Relaxed structures from a DFT study of a C dangling bond (backed by three Si) near the interface of SiO2 on the polar faces of 4H-SiC

They can include metastable forms and reference structures, such as a clean host or a free molecule. Learned potentials proposed many of the starting structures, and made any amorphous part.

A reaction's end (C91FH7O63Si120), relaxed in r2SCAN:
282
Lattice="11.0972 0 0 -0.4268 11.089 0 -0.8096 0.6209 25.9901" pbc="T T T"
C 4.06 4.646 0.494
C 4.934 1.641 0.646
C 3.168 7.636 0.608
C 7.959 1.053 0.73
C 0.972 5.309 0.72
C 6.165 6.873 0.695
C 8.283 9.04 0.69
C 2.314 10.57 0.744
C 10.851 0.124 0.751
C 1.885 2.391 0.753
C 10.008 3.066 0.784
C 7.031 3.899 0.775
C 9.181 6.071 0.814
C 5.302 9.825 0.778
C 0.184 8.295 0.858
Si 3.626 2.907 1.225
Si 2.753 5.863 1.158
Si 6.594 2.184 1.346
Si 5.738 5.14 1.286
Si 7.858 7.332 1.346
Si 4.879 8.093 1.322
Si 7.032 10.332 1.261
Si 1.458 0.67 1.372
Si 0.603 3.586 1.378
Si 8.732 4.324 1.394
Si 1.924 8.836 1.356
Si 9.965 9.532 1.391
Si 4.032 11.052 1.354
Si 9.631 1.377 1.486
Si -0.233 6.564 1.455
C 2.75 5.851 3.119
C 6.594 2.158 3.234
C 3.619 2.906 3.157
C 5.727 5.119 3.19
C 7.877 7.327 3.231
C 4.877 8.078 3.21
C 1.907 8.812 3.238
C 7.034 10.319 3.186
C 4.033 11.042 3.236
C 1.468 0.675 3.255
C 9.601 1.395 3.325
C 0.617 3.615 3.259
C 8.733 4.362 3.266
C -0.223 6.576 3.3
C 10.001 9.529 3.265
Si 5.309 3.394 3.839
Si 2.34 4.132 3.817
Si 4.448 6.347 3.819
Si 6.591 8.578 3.832
Si 6.17 0.435 3.857
Si 3.184 1.186 3.853
Si 0.209 1.901 3.917
Si 8.297 2.638 3.89
Si 10.443 4.844 3.897
Si 7.436 5.601 3.853
Si 1.499 7.076 3.853
Si 9.579 7.811 3.891
Si 3.611 9.314 3.866
Si 0.621 10.036 3.882
Si 8.723 10.761 3.899
C 5.312 3.386 5.742
C 2.342 4.13 5.732
C 7.441 5.601 5.746
C 4.453 6.348 5.726
C 1.493 7.078 5.748
C 6.59 8.57 5.734
C 6.169 0.422 5.751
C 3.184 1.178 5.757
C 0.2 1.901 5.793
C 8.296 2.636 5.771
C 10.442 4.853 5.774
C 9.584 7.812 5.772
C 3.608 9.309 5.76
C 0.622 10.035 5.775
C 8.723 10.76 5.779
Si 1.482 0.674 6.405
Si 9.578 1.401 6.389
Si 6.585 2.142 6.379
Si 3.612 2.898 6.386
Si 0.64 3.632 6.384
Si 8.726 4.365 6.376
Si 5.729 5.116 6.362
Si 2.763 5.848 6.383
Si -0.217 6.583 6.375
Si 7.863 7.332 6.366
Si 4.885 8.071 6.372
Si 1.908 8.803 6.392
Si 10.01 9.537 6.402
Si 7.014 10.283 6.397
Si 4.037 11.031 6.391
C 5.726 5.116 8.247
C 7.862 7.337 8.242
C 1.479 0.675 8.295
C 9.577 1.396 8.262
C 6.581 2.131 8.262
C 3.613 2.89 8.287
C 0.644 3.632 8.262
C 8.73 4.362 8.253
C 2.759 5.846 8.282
C -0.213 6.586 8.251
C 4.886 8.068 8.268
C 1.907 8.801 8.282
C 10.011 9.54 8.286
C 7.014 10.284 8.289
C 4.034 11.025 8.289
Si 6.992 3.862 8.844
Si 9.161 6.118 8.834
Si 7.873 0.922 8.921
Si 4.882 1.656 8.944
Si 1.91 2.406 8.93
Si 10.039 3.111 8.857
Si 4.033 4.613 8.923
Si 1.053 5.351 8.916
Si 6.164 6.835 8.895
Si 3.188 7.57 8.922
Si 0.197 8.306 8.908
Si 8.296 9.05 8.909
Si 5.308 9.788 8.927
Si 2.331 10.527 8.921
Si -0.664 11.271 8.915
C 10.049 3.098 10.719
C 6.984 3.851 10.696
C 9.161 6.122 10.684
C 7.877 0.925 10.833
C 1.907 2.412 10.836
C 4.037 4.612 10.831
C 1.051 5.346 10.827
C 6.165 6.832 10.793
C 3.192 7.571 10.828
C 0.192 8.299 10.799
C 8.295 9.048 10.805
C 5.309 9.787 10.832
C 2.326 10.527 10.809
C -0.669 11.277 10.807
C 4.879 1.653 10.873
Si 8.731 4.357 11.116
Si 1.471 0.678 11.419
Si 5.77 5.095 11.401
Si -0.259 6.564 11.409
Si 7.881 7.302 11.4
Si 1.896 8.802 11.429
Si 10.012 9.546 11.409
Si 9.586 1.428 11.464
Si 6.604 2.166 11.461
Si 3.6 2.903 11.508
Si 0.602 3.624 11.466
Si 2.763 5.847 11.465
Si 4.901 8.062 11.474
Si 7.02 10.281 11.451
Si 4.02 11 11.487
C 8.737 4.339 12.84
C 1.475 0.678 13.276
C 5.814 5.081 13.283
C -0.287 6.535 13.311
C 7.899 7.272 13.298
C 1.877 8.797 13.304
C 10.015 9.559 13.279
C 7.02 10.279 13.34
C 9.582 1.452 13.445
C 6.618 2.176 13.396
C 0.563 3.626 13.419
C 2.781 5.86 13.371
C 4.918 8.055 13.417
C 4.018 10.98 13.409
C 3.581 2.921 13.472
Si 7.634 5.439 13.815
Si 8.354 2.88 13.899
Si 10.194 4.794 13.867
Si 4.552 6.298 13.938
Si 1.419 7.074 13.91
Si 9.595 7.816 13.864
Si 0.617 10.046 13.898
Si 8.727 10.777 13.948
Si 6.167 0.426 13.975
Si 3.162 1.147 13.974
Si 0.225 1.874 14.005
Si 5.346 3.412 13.976
Si 6.66 8.527 13.978
Si 3.555 9.215 14.045
Si 2.245 4.195 14.053
C 8.717 4.408 15.166
H 1.258 7.149 15.357
O 9.537 7.946 15.496
O 0.669 10.212 15.545
O 6.052 0.419 15.59
O 2.957 1.027 15.606
O 5.507 3.621 15.609
O 4.786 6.16 15.568
O 6.985 8.562 15.612
O 8.731 10.516 15.582
O 0.43 1.661 15.667
O 1.987 4.477 15.668
O 3.327 8.935 15.662
Si 1.531 0.545 16.235
Si 8.483 9.005 16.151
H 8.697 4.448 16.252
Si 5.178 4.909 16.537
H 10.392 1.744 17.099
Si 2.389 5.123 17.109
O 2.435 6.74 17.108
Si 3.079 8.234 17.121
Si 6.216 0.729 17.153
O 7.439 1.77 17.317
O 3.87 4.56 17.42
O 4.877 1.432 17.75
O 6.266 5.275 17.669
O 8.749 8.944 17.719
O 4.542 8.161 17.792
O 1.22 11.499 17.834
O 6.079 10.388 17.872
O 10.005 1.511 17.954
O 2.092 9.099 18.07
O 1.484 4.562 18.327
Si 8.596 2.132 18.389
O 8.709 3.753 18.526
Si 5.574 9.051 18.646
O 8.937 6.458 18.706
Si 1.47 10.315 18.943
Si 8.387 7.966 18.953
Si 4.542 2.196 19.144
O 6.775 8.054 19.065
O 2.975 2.569 19.258
Si 5.869 5.025 19.264
O 5.469 3.469 19.413
Si 8.689 5.054 19.494
Si 1.866 3.669 19.642
O 0.051 10 19.636
H 4.821 5.921 19.739
O 8.148 1.419 19.774
O 4.836 9.542 19.983
O 7.214 5.21 20.147
O 0.507 2.969 20.182
O 2.488 10.657 20.177
O 4.954 1.15 20.297
O 9.056 8.553 20.288
O 9.785 4.839 20.655
Si 4.041 10.752 20.675
Si -1 9.667 20.819
O 2.435 4.602 20.867
Si 8.659 1.131 21.276
Si -0.528 3.569 21.293
O 9.247 10.954 21.308
O 9.511 2.44 21.727
O 1.033 6.642 21.704
O -0.195 9.009 22.063
O 7.338 0.894 22.204
Si 1.647 5.207 22.156
O 4.497 10.652 22.227
O 0.409 4.176 22.49
Si 0.232 7.611 22.731
Si 5.606 11.506 23.064
O 9.991 6.8 23.202
O 2.54 5.46 23.482
O 5.219 1.571 23.816
O 1.277 7.839 23.945
O 8.824 4.482 24.09
O 4.169 3.715 24.246
O 9.766 2.082 24.324
O 5.069 6.025 24.297
O 3.982 8.256 24.279
O 6.711 8.255 24.278
O 2.348 10.126 24.311
O 8.657 10.475 24.291
O 6.119 10.64 24.316
O -0.004 11.328 24.297
O 2.635 1.605 24.367
Si 9.592 5.893 24.468
Si 3.686 5.183 24.594
Si 4.092 2.213 24.749
Si 2.462 8.575 24.738
Si 5.342 7.539 24.815
Si 7.321 9.698 24.822
Si 1.487 11.343 24.885
Si 9.627 11.666 24.867
Si 8.785 3.153 25.043
O 7.437 2.16 25.323
O -0.094 5.666 25.285
O 8.531 6.744 25.357
F -0.638 8.859 25.404
H 0.99 3.023 25.648
H 6.256 4.506 25.671
H 4.46 10.455 25.676

A reaction's end (C91FH9O63Si120), relaxed in HSE06:
284
Lattice="11.0972 0 0 -0.4268 11.089 0 -0.8096 0.6209 25.9901" pbc="T T T"
C 4.054 4.627 0.521
C 3.161 7.621 0.644
C 7.961 1.045 0.748
C 4.933 1.629 0.662
C 0.967 5.297 0.737
C 6.141 6.856 0.734
C 8.27 9.033 0.718
C 10.848 0.111 0.785
C 1.884 2.377 0.778
C 10.011 3.05 0.807
C 7.028 3.888 0.797
C 9.181 6.065 0.819
C 0.177 8.288 0.822
C 5.302 9.812 0.798
C 2.315 10.558 0.777
Si 3.625 2.892 1.248
Si 2.748 5.848 1.187
Si 5.729 5.124 1.315
Si 7.032 10.324 1.286
Si 1.456 0.659 1.398
Si 6.594 2.172 1.367
Si 0.604 3.576 1.401
Si 8.733 4.318 1.405
Si -0.23 6.582 1.45
Si 7.847 7.321 1.358
Si 4.868 8.083 1.351
Si 1.89 8.816 1.36
Si 9.975 9.498 1.393
Si 4.032 11.04 1.376
Si 9.63 1.363 1.514
C 2.748 5.84 3.137
C 3.618 2.895 3.174
C 5.723 5.107 3.212
C 7.873 7.317 3.242
C 4.872 8.071 3.232
C 1.902 8.803 3.246
C 7.031 10.311 3.204
C 1.466 0.665 3.275
C 9.599 1.386 3.347
C 6.591 2.148 3.251
C 0.617 3.607 3.276
C 8.733 4.355 3.275
C -0.223 6.569 3.302
C 9.996 9.519 3.273
C 4.032 11.034 3.254
Si 2.34 4.123 3.831
Si 4.445 6.339 3.834
Si 6.589 8.57 3.843
Si 6.168 0.426 3.872
Si 3.183 1.176 3.867
Si 0.208 1.893 3.931
Si 8.295 2.631 3.9
Si 5.306 3.383 3.854
Si 10.443 4.842 3.901
Si 7.434 5.593 3.863
Si 1.495 7.069 3.861
Si 9.578 7.801 3.896
Si 3.603 9.306 3.876
Si 0.615 10.023 3.891
Si 8.723 10.748 3.909
C 2.342 4.124 5.74
C 4.451 6.342 5.736
C 6.588 8.564 5.741
C 6.168 0.415 5.762
C 3.182 1.171 5.767
C 0.199 1.895 5.803
C 8.294 2.63 5.778
C 5.31 3.378 5.752
C 10.441 4.847 5.778
C 7.44 5.594 5.753
C 1.492 7.072 5.754
C 9.582 7.805 5.777
C 3.605 9.303 5.768
C 0.619 10.028 5.783
C 8.721 10.753 5.787
Si 1.48 0.667 6.409
Si 9.577 1.394 6.391
Si 6.583 2.136 6.383
Si 3.611 2.891 6.393
Si 0.639 3.627 6.386
Si 8.726 4.36 6.377
Si 5.727 5.11 6.365
Si 2.761 5.842 6.388
Si -0.217 6.577 6.375
Si 7.862 7.326 6.366
Si 4.883 8.066 6.375
Si 1.906 8.797 6.395
Si 10.008 9.53 6.404
Si 7.013 10.276 6.401
Si 4.035 11.025 6.396
C 5.725 5.113 8.247
C -0.212 6.582 8.249
C 7.86 7.334 8.24
C 1.478 0.671 8.297
C 9.576 1.391 8.261
C 6.58 2.127 8.264
C 3.612 2.886 8.289
C 0.644 3.629 8.262
C 8.73 4.358 8.254
C 2.758 5.842 8.284
C 4.885 8.065 8.269
C 1.906 8.798 8.284
C 10.01 9.536 8.286
C 7.013 10.28 8.291
C 4.034 11.022 8.291
Si 6.99 3.859 8.837
Si 9.162 6.117 8.826
Si 7.873 0.919 8.918
Si 4.881 1.653 8.943
Si 1.909 2.402 8.928
Si 10.04 3.106 8.851
Si 4.033 4.609 8.92
Si 1.052 5.347 8.913
Si 6.163 6.832 8.89
Si 3.188 7.567 8.918
Si 0.197 8.302 8.903
Si 8.295 9.047 8.905
Si 5.307 9.785 8.924
Si 2.331 10.524 8.918
Si -0.665 11.267 8.91
C 10.052 3.095 10.71
C 6.982 3.849 10.686
C 9.162 6.123 10.673
C 7.877 0.924 10.826
C 1.907 2.411 10.831
C 4.037 4.61 10.825
C 1.051 5.344 10.82
C 6.165 6.832 10.785
C 3.193 7.569 10.822
C 0.193 8.296 10.791
C 8.294 9.047 10.798
C 5.308 9.786 10.827
C 2.327 10.526 10.805
C -0.669 11.276 10.8
C 4.879 1.652 10.87
Si 8.732 4.356 11.091
Si 1.471 0.677 11.408
Si 5.771 5.094 11.388
Si -0.258 6.562 11.396
Si 7.881 7.3 11.387
Si 1.896 8.8 11.417
Si 10.013 9.544 11.393
Si 7.019 10.282 11.439
Si 9.586 1.428 11.453
Si 6.605 2.166 11.45
Si 3.6 2.903 11.501
Si 0.603 3.623 11.457
Si 2.764 5.845 11.453
Si 4.901 8.062 11.463
Si 4.021 11 11.481
C 8.739 4.34 12.813
C 1.475 0.679 13.264
C 5.817 5.083 13.266
C -0.285 6.532 13.295
C 7.901 7.27 13.282
C 1.877 8.797 13.29
C 10.015 9.559 13.261
C 7.02 10.282 13.327
C 9.582 1.455 13.427
C 6.62 2.18 13.38
C 0.563 3.628 13.409
C 2.784 5.86 13.357
C 4.92 8.057 13.404
C 4.019 10.982 13.403
C 3.581 2.923 13.462
Si 10.193 4.793 13.842
Si 7.638 5.437 13.789
Si 9.596 7.815 13.841
Si 8.355 2.883 13.871
Si 4.555 6.3 13.918
Si 1.421 7.073 13.891
Si 0.617 10.047 13.88
Si 8.729 10.778 13.923
Si 6.17 0.433 13.964
Si 3.16 1.149 13.961
Si 0.223 1.875 13.99
Si 5.348 3.417 13.958
Si 2.245 4.198 14.041
Si 6.665 8.528 13.958
Si 3.554 9.217 14.028
C 8.719 4.408 15.13
H 1.26 7.144 15.338
O 4.793 6.165 15.546
O 9.543 7.946 15.472
O 0.667 10.213 15.525
O 6.069 0.451 15.58
O 2.949 1.027 15.59
O 5.512 3.633 15.588
O 6.998 8.566 15.589
O 3.321 8.944 15.643
O 8.74 10.519 15.554
O 0.423 1.657 15.651
O 1.991 4.487 15.657
Si 8.494 9.01 16.114
Si 1.524 0.543 16.213
H 8.702 4.447 16.215
Si 5.184 4.919 16.514
Si 6.217 0.763 17.143
H 10.393 1.771 17.089
Si 2.398 5.141 17.09
O 2.438 6.756 17.083
Si 3.079 8.247 17.101
O 7.45 1.784 17.331
O 3.878 4.58 17.401
O 6.268 5.282 17.649
O 4.883 1.484 17.729
O 8.766 8.957 17.684
O 4.544 8.181 17.765
O 1.213 11.491 17.814
O 6.059 10.42 17.863
O 10.016 1.559 17.951
O 2.099 9.104 18.062
O 1.505 4.602 18.326
Si 8.605 2.167 18.391
O 8.712 3.791 18.514
Si 5.556 9.081 18.627
O 8.956 6.499 18.725
Si 8.379 7.998 18.91
Si 1.478 10.32 18.929
O 6.774 8.092 19.03
Si 4.546 2.228 19.132
Si 5.87 5.045 19.243
O 2.986 2.618 19.267
O 5.477 3.494 19.415
Si 8.691 5.082 19.49
Si 1.884 3.723 19.648
O 0.06 9.984 19.627
H 4.822 5.946 19.713
O 8.177 1.471 19.787
O 4.798 9.556 19.951
O 7.214 5.247 20.125
O 0.527 3.023 20.185
O 2.48 10.681 20.167
O 4.952 1.163 20.263
O 8.989 8.638 20.273
O 9.782 4.865 20.651
Si 4.039 10.774 20.662
Si -0.994 9.711 20.81
O 2.439 4.663 20.875
Si 8.673 1.179 21.29
Si -0.512 3.61 21.294
H 7.688 8.83 21.323
O 9.276 11.006 21.301
O 9.545 2.475 21.739
O 1.063 6.7 21.767
F 6.999 9.106 21.894
O -0.252 8.999 22.055
O 7.353 0.971 22.219
Si 1.664 5.248 22.179
O 4.506 10.7 22.207
O 0.42 4.224 22.487
Si 0.199 7.63 22.768
Si 5.63 11.518 23.059
O 9.979 6.785 23.225
O 2.539 5.495 23.516
O 5.226 1.556 23.847
O 1.144 7.928 24.05
O 8.84 4.457 24.13
O 4.116 3.693 24.245
O 9.756 2.027 24.343
O 5.072 5.987 24.343
O 3.929 8.177 24.298
O 6.16 10.64 24.294
O 2.627 1.579 24.388
O 6.678 8.222 24.378
O 2.38 10.116 24.358
O 8.711 10.374 24.367
O -0.002 11.247 24.358
Si 9.601 5.87 24.497
Si 3.678 5.166 24.626
Si 4.085 2.194 24.764
Si 2.437 8.563 24.787
Si 7.309 9.669 24.848
Si 5.306 7.506 24.862
Si 1.498 11.322 24.927
Si 9.629 11.625 24.915
Si 8.796 3.118 25.074
O -0.087 5.662 25.314
O 7.445 2.143 25.363
O 8.571 6.758 25.381
H 0.993 3.005 25.674
H 6.247 4.498 25.693
H -0.651 8.865 25.718
H 4.465 10.443 25.695

A reaction's end (C91FH9O63Si120), relaxed in HSE06:
284
Lattice="11.0972 0 0 -0.4268 11.089 0 -0.8096 0.6209 25.9901" pbc="T T T"
C 4.065 4.657 0.513
C 3.173 7.648 0.628
C 7.97 1.073 0.747
C 4.946 1.653 0.665
C 0.977 5.321 0.737
C 6.168 6.887 0.721
C 8.287 9.061 0.713
C 10.86 0.141 0.778
C 1.894 2.404 0.777
C 10.016 3.081 0.812
C 7.038 3.913 0.797
C 9.189 6.086 0.824
C 5.312 9.84 0.797
C 2.323 10.585 0.768
C 0.192 8.31 0.87
Si 3.636 2.919 1.244
Si 2.759 5.875 1.179
Si 5.742 5.153 1.305
Si 4.884 8.108 1.341
Si 7.041 10.353 1.284
Si 1.466 0.685 1.396
Si 6.604 2.199 1.37
Si 0.613 3.6 1.402
Si 8.74 4.341 1.415
Si 7.865 7.347 1.361
Si 1.931 8.85 1.377
Si 9.972 9.546 1.411
Si 4.042 11.066 1.374
Si 9.639 1.392 1.512
Si -0.226 6.578 1.475
C 2.758 5.864 3.133
C 3.629 2.919 3.172
C 5.734 5.133 3.206
C 7.885 7.341 3.244
C 4.884 8.093 3.226
C 7.042 10.334 3.203
C 1.477 0.688 3.274
C 9.61 1.409 3.346
C 6.601 2.172 3.253
C 0.626 3.629 3.278
C 8.741 4.377 3.283
C -0.214 6.59 3.317
C 1.915 8.826 3.255
C 10.009 9.543 3.282
C 4.041 11.056 3.253
Si 2.35 4.146 3.831
Si 4.455 6.362 3.832
Si 6.599 8.592 3.843
Si 6.178 0.449 3.872
Si 3.193 1.2 3.867
Si 0.218 1.915 3.933
Si 8.305 2.652 3.904
Si 5.317 3.408 3.853
Si 10.451 4.858 3.911
Si 7.443 5.616 3.865
Si 1.508 7.089 3.866
Si 9.586 7.824 3.905
Si 3.619 9.328 3.88
Si 0.629 10.049 3.896
Si 8.731 10.774 3.914
C 2.352 4.144 5.74
C 4.461 6.362 5.734
C 6.597 8.584 5.742
C 6.177 0.435 5.762
C 3.192 1.191 5.767
C 0.209 1.915 5.805
C 8.304 2.649 5.781
C 5.32 3.399 5.751
C 10.451 4.866 5.784
C 7.449 5.615 5.754
C 1.502 7.091 5.757
C 9.592 7.826 5.782
C 3.616 9.323 5.77
C 0.63 10.048 5.786
C 8.731 10.773 5.79
Si 1.491 0.687 6.412
Si 9.586 1.413 6.395
Si 6.592 2.155 6.385
Si 3.621 2.911 6.394
Si 0.65 3.646 6.389
Si 8.734 4.379 6.381
Si 5.736 5.13 6.367
Si 2.772 5.861 6.39
Si -0.208 6.596 6.38
Si 7.871 7.346 6.37
Si 4.893 8.084 6.378
Si 1.916 8.816 6.398
Si 10.018 9.55 6.408
Si 7.021 10.295 6.404
Si 4.045 11.045 6.398
C 5.734 5.129 8.248
C 7.869 7.35 8.243
C 1.488 0.688 8.299
C 9.585 1.408 8.264
C 6.588 2.143 8.265
C 3.622 2.903 8.29
C 0.654 3.645 8.264
C 8.739 4.374 8.256
C 2.768 5.859 8.285
C -0.203 6.599 8.252
C 4.895 8.081 8.27
C 1.916 8.814 8.285
C 10.02 9.553 8.289
C 7.022 10.297 8.292
C 4.043 11.038 8.292
Si 6.999 3.875 8.84
Si 9.171 6.132 8.829
Si 7.882 0.935 8.921
Si 4.891 1.669 8.945
Si 1.919 2.418 8.93
Si 10.049 3.122 8.854
Si 4.042 4.625 8.922
Si 1.062 5.363 8.916
Si 6.172 6.848 8.893
Si 3.197 7.582 8.921
Si 0.206 8.318 8.907
Si 8.304 9.063 8.908
Si 5.316 9.801 8.927
Si 2.34 10.54 8.921
Si -0.656 11.284 8.914
C 10.061 3.108 10.712
C 6.99 3.862 10.688
C 9.17 6.136 10.675
C 7.886 0.938 10.828
C 1.916 2.425 10.832
C 4.046 4.624 10.826
C 1.06 5.357 10.822
C 6.173 6.845 10.787
C 3.201 7.582 10.823
C 0.202 8.31 10.794
C 8.303 9.06 10.799
C 5.317 9.799 10.828
C 2.335 10.539 10.806
C -0.661 11.289 10.802
C 4.888 1.665 10.87
Si 8.74 4.369 11.094
Si 1.48 0.69 11.41
Si 5.779 5.107 11.39
Si -0.249 6.575 11.399
Si 7.89 7.313 11.39
Si 1.905 8.813 11.421
Si 10.021 9.557 11.398
Si 7.028 10.294 11.443
Si 9.594 1.44 11.458
Si 6.613 2.179 11.453
Si 3.609 2.916 11.503
Si 0.611 3.636 11.46
Si 2.772 5.858 11.456
Si 4.909 8.075 11.467
Si 4.029 11.012 11.483
C 8.747 4.35 12.816
C 1.483 0.69 13.265
C 5.826 5.093 13.268
C -0.277 6.542 13.297
C 7.909 7.28 13.282
C 1.886 8.808 13.293
C 10.024 9.569 13.264
C 7.028 10.291 13.329
C 9.59 1.464 13.432
C 6.628 2.189 13.381
C 0.57 3.638 13.409
C 2.792 5.871 13.357
C 4.928 8.067 13.406
C 4.027 10.992 13.403
C 3.589 2.934 13.461
Si 10.201 4.804 13.845
Si 7.646 5.447 13.792
Si 9.604 7.825 13.844
Si 8.363 2.893 13.875
Si 4.563 6.309 13.92
Si 1.429 7.083 13.894
Si 0.625 10.057 13.882
Si 8.737 10.785 13.932
Si 6.177 0.44 13.964
Si 3.168 1.159 13.962
Si 0.232 1.885 13.993
Si 5.356 3.426 13.958
Si 2.253 4.208 14.04
Si 6.673 8.537 13.961
Si 3.563 9.226 14.034
C 8.727 4.418 15.133
H 1.268 7.154 15.341
O 4.8 6.17 15.547
O 9.55 7.95 15.473
O 0.676 10.224 15.525
O 6.072 0.449 15.578
O 2.957 1.038 15.591
O 5.517 3.636 15.586
O 7.002 8.567 15.589
O 3.333 8.946 15.649
O 8.744 10.517 15.562
O 0.434 1.667 15.652
O 1.994 4.495 15.653
Si 8.498 9.006 16.127
Si 1.533 0.552 16.217
H 8.71 4.458 16.218
Si 5.188 4.921 16.513
Si 6.224 0.749 17.143
H 10.397 1.77 17.084
Si 2.401 5.142 17.09
O 2.446 6.756 17.084
Si 3.08 8.251 17.109
O 7.45 1.777 17.327
O 3.881 4.578 17.395
O 6.275 5.278 17.645
O 4.886 1.452 17.737
O 8.764 8.937 17.692
O 4.535 8.192 17.793
O 1.224 11.496 17.815
O 10.017 1.543 17.942
O 6.075 10.405 17.854
O 2.082 9.101 18.056
O 1.507 4.593 18.318
Si 8.609 2.149 18.389
O 8.711 3.77 18.518
Si 5.581 9.074 18.634
O 8.943 6.468 18.715
Si 8.394 7.979 18.936
Si 1.476 10.32 18.93
O 6.784 8.077 19.037
Si 4.543 2.215 19.128
O 2.98 2.595 19.244
Si 5.868 5.034 19.236
O 5.472 3.482 19.397
Si 8.686 5.063 19.494
Si 1.88 3.699 19.633
O 0.068 10.015 19.645
H 4.814 5.929 19.696
O 8.181 1.44 19.779
O 4.865 9.57 19.98
O 7.206 5.222 20.129
O 0.519 3.005 20.166
O 2.508 10.659 20.152
O 4.95 1.172 20.282
O 9.06 8.576 20.265
O 9.768 4.834 20.662
Si 4.054 10.773 20.663
Si -0.992 9.671 20.816
O 2.45 4.622 20.863
Si 8.68 1.14 21.279
Si -0.514 3.579 21.288
O 9.254 10.953 21.311
O 9.551 2.433 21.734
O 1.05 6.648 21.721
H 5.453 7.66 21.707
H 5.873 7.058 21.829
O -0.199 8.997 22.057
O 7.352 0.915 22.201
Si 1.666 5.213 22.159
O 4.511 10.685 22.214
O 0.428 4.184 22.478
Si 0.244 7.614 22.743
Si 5.62 11.527 23.061
O 10.013 6.798 23.229
O 2.554 5.453 23.49
O 5.233 1.583 23.828
O 1.289 7.856 23.953
O 8.833 4.494 24.126
O 4.187 3.726 24.272
O 5.07 6.04 24.332
O 3.987 8.273 24.307
O 6.718 8.27 24.327
O 2.347 10.139 24.337
O 8.666 10.491 24.328
O 6.132 10.652 24.306
O 0.004 11.355 24.328
O 2.652 1.614 24.392
O 9.764 2.094 24.352
Si 9.605 5.902 24.497
Si 3.693 5.191 24.614
Si 4.109 2.223 24.767
Si 5.343 7.555 24.843
Si 2.466 8.59 24.759
Si 7.324 9.72 24.846
Si 10.061 0.596 24.897
Si 1.496 11.361 24.911
Si 8.792 3.165 25.076
O -0.088 5.68 25.321
O 7.446 2.176 25.363
O 8.55 6.754 25.385
F -0.625 8.878 25.438
H 0.999 3.032 25.673
H 6.261 4.52 25.694
H 4.474 10.471 25.695
